Relaxed structures: Al0.4375Ga0.5625As/MgS0.5625Se0.4375 on Al0.6875Ga0.3125As(110)

Each layer is strained to the substrate's lattice, and an alloy is one quasirandom cell.

Bulk Al0.4375Ga0.5625As, strained in its (110) plane (7 Al, 16 As and 9 Ga atoms), relaxed in r2SCAN+rVV10:
32
Lattice="8.0059 0 0 0 11.322 0 0 0 7.9985" pbc="T T T"
As 2 4.245 1
As 6.006 4.244 0.999
Al 0 5.66 0.999
Ga 4.005 5.657 0.998
As 2.001 9.907 1
As 6.004 9.906 1
Al 4.004 11.32 1
Al 8.004 11.32 1
As 0.001 1.417 2.998
As 4.002 1.415 2.999
Al 2.003 2.831 3.002
Ga 6.003 2.83 3.002
As 0.001 7.076 2.999
As 4.003 7.076 3.001
Al 2.001 8.49 3
Al 6.005 8.487 2.999
Ga 4.005 0.004 5.001
Ga 8.004 0.004 5.001
As 2.002 4.247 4.998
As 6.004 4.246 4.999
Ga 4.004 5.659 5.001
Ga 8.005 5.66 5.001
As 2.003 9.908 4.999
As 6.003 9.906 4.997
As 0 1.418 7.001
As 4.003 1.416 7
Ga 2.003 2.833 6.995
Ga 6.003 2.831 6.996
As 0.001 7.077 6.999
As 4.001 7.077 6.998
Al 2 8.494 6.998
Ga 6.004 8.49 6.996

Bulk MgS0.5625Se0.4375, strained in its (110) plane (16 Mg, 9 S and 7 Se atoms), relaxed in r2SCAN+rVV10:
32
Lattice="8.0059 0 0 0 11.322 0 0 0 8.3132" pbc="T T T"
Mg 3.941 0.087 1.045
Mg 0.064 0.029 1.108
S 2.011 4.201 1.068
S 5.995 4.2 1.074
Mg 0.001 5.582 1.102
Mg 4.002 5.602 1.101
S 2.017 9.911 1.073
Se 5.99 9.91 1.081
Mg 2.004 8.464 3.05
S 0.027 1.438 3.098
S 3.977 1.432 3.095
Mg 6.003 2.775 3.056
Mg 2.004 2.862 3.117
S 0.025 7.014 3.094
S 3.977 7.021 3.087
Mg 6.002 8.378 3.116
Mg 0.003 0.091 5.13
Mg 0.059 5.659 5.135
Mg 3.939 5.685 5.124
Mg 4.001 0.164 5.194
S 2.011 4.206 5.166
Se 5.992 4.199 5.164
Se 2.022 9.899 5.162
Se 5.985 9.907 5.154
Se 0.024 1.43 7.295
S 3.978 1.439 7.298
Mg 2.058 2.941 7.274
Mg 5.947 2.866 7.34
Se 0.02 7.005 7.298
Se 3.983 7.009 7.295
Mg 6.006 8.523 7.275
Mg 2.001 8.58 7.34

A superlattice of the two layers (14 Al, 32 As, 18 Ga, 32 Mg, 18 S and 14 Se atoms), relaxed in r2SCAN:
128
Lattice="8.0059 0 0 0 11.322 0 0 0 32.6232" pbc="T T T"
Al 4 0.105 1.015
As 1.999 4.329 1.02
As 6.01 4.335 1.037
As 2.011 10.039 1.026
As 5.995 10.043 1.018
Al 0.002 0.066 1.075
Al 0.005 5.71 1.08
Ga 4.002 5.686 1.142
As 0.002 1.565 3.014
As 4.002 1.567 2.992
Al 2.002 2.978 3.035
As 0.001 7.238 2.997
As 4.003 7.242 3.027
Al 2.002 8.656 3.023
Al 6.005 8.656 3.015
Ga 6.004 2.976 3.05
Ga -0.001 0.146 5.015
Ga 4.004 0.146 4.997
As 2.001 4.395 5.031
As 6.006 4.395 5.041
Ga 0 5.814 5.007
Ga 4.004 5.807 5.024
As 2.003 10.048 5.037
As 6.004 10.048 5.029
As 0.001 1.561 7.018
As 4.002 1.559 7.006
Ga 2.003 2.98 7.025
Ga 6.003 2.976 7.031
As 0.002 7.222 7.016
As 4 7.225 7.021
Al 2 8.643 7.036
Ga 6.004 8.635 7.024
Al 4.005 0.144 9.01
Al 8.004 0.143 9.015
As 1.999 4.388 9.033
As 6.007 4.388 9.035
Al 0 5.805 9.015
Ga 4.005 5.801 9.016
As 2.002 10.054 9.039
As 6.004 10.053 9.025
As 0.001 1.559 11.012
As 4.003 1.555 11.013
Al 2.004 2.971 11.033
Ga 6.003 2.973 11.041
As 0 7.223 11.01
As 4.003 7.224 11.013
Al 2.001 8.637 11.043
Al 6.005 8.635 11.023
Ga 0.003 0.158 13.023
Ga 4 0.158 13.028
As 2.002 4.398 13.027
As 6.004 4.405 13.036
Ga 0.006 5.82 13.024
Ga 3.997 5.821 13.02
As 6.005 10.059 13.023
As 2.002 10.053 13.053
Ga 6.004 2.881 14.95
Ga 6.005 8.505 14.911
As 0.006 1.514 15.044
Ga 2.002 2.893 14.952
As 0.017 7.163 15.047
As 3.987 7.164 15.042
Al 2.002 8.571 15.004
As 3.998 1.51 15.054
S 2.001 4.114 17.018
S 6.005 4.108 17.002
Mg 4.005 5.53 17.037
Mg 8.003 5.535 17.048
S 2.002 9.757 17.009
Se 6.004 9.77 17.056
Mg 0.058 11.263 17.076
Mg 3.945 11.265 17.1
Mg 6.001 2.646 18.985
Mg 2.004 8.288 19.013
S 0.027 1.311 19.08
S 3.975 1.306 19.115
Mg 2.004 2.731 19.07
S 0.023 6.869 19.098
S 3.979 6.869 19.079
Mg 6.001 8.22 19.098
S 2.011 4.058 21.128
Se 5.995 4.05 21.114
Mg 0.064 5.507 21.125
Mg 3.939 5.527 21.108
Se 2.018 9.759 21.104
Se 5.986 9.772 21.117
Mg 0.004 11.283 21.108
Mg 3.996 0.022 21.198
Mg 2.057 2.805 23.245
Mg 6.005 8.375 23.239
Se 0.023 1.292 23.276
S 3.978 1.304 23.292
Mg 5.947 2.733 23.304
Se 0.022 6.865 23.278
Se 3.979 6.867 23.271
Mg 1.999 8.443 23.293
S 5.995 4.073 25.347
S 2.015 9.768 25.342
Mg 3.935 11.264 25.343
S 2.011 4.069 25.352
Mg 0.003 5.45 25.399
Mg 4 5.467 25.401
Se 5.989 9.768 25.359
Mg 0.065 11.207 25.4
Mg 5.998 2.637 27.308
Mg 2.008 8.308 27.299
S 0.025 1.304 27.389
S 3.978 1.289 27.397
Mg 2.009 2.717 27.383
S 0.024 6.873 27.399
S 3.98 6.877 27.395
Mg 6.001 8.237 27.388
S 2.014 4.061 29.433
Se 5.992 4.051 29.425
Mg 0.061 5.505 29.426
Mg 3.942 5.535 29.427
Se 2.015 9.757 29.403
Se 5.991 9.763 29.429
Mg 0.002 11.266 29.405
Mg 4 11.317 29.475
Se 0.015 1.314 31.594
S 3.988 1.292 31.617
Mg 2.068 2.84 31.553
Mg 5.938 2.784 31.626
Se 0.006 6.924 31.585
Se 3.995 6.924 31.593
Mg 2.008 8.502 31.61
Mg 5.996 8.485 31.616
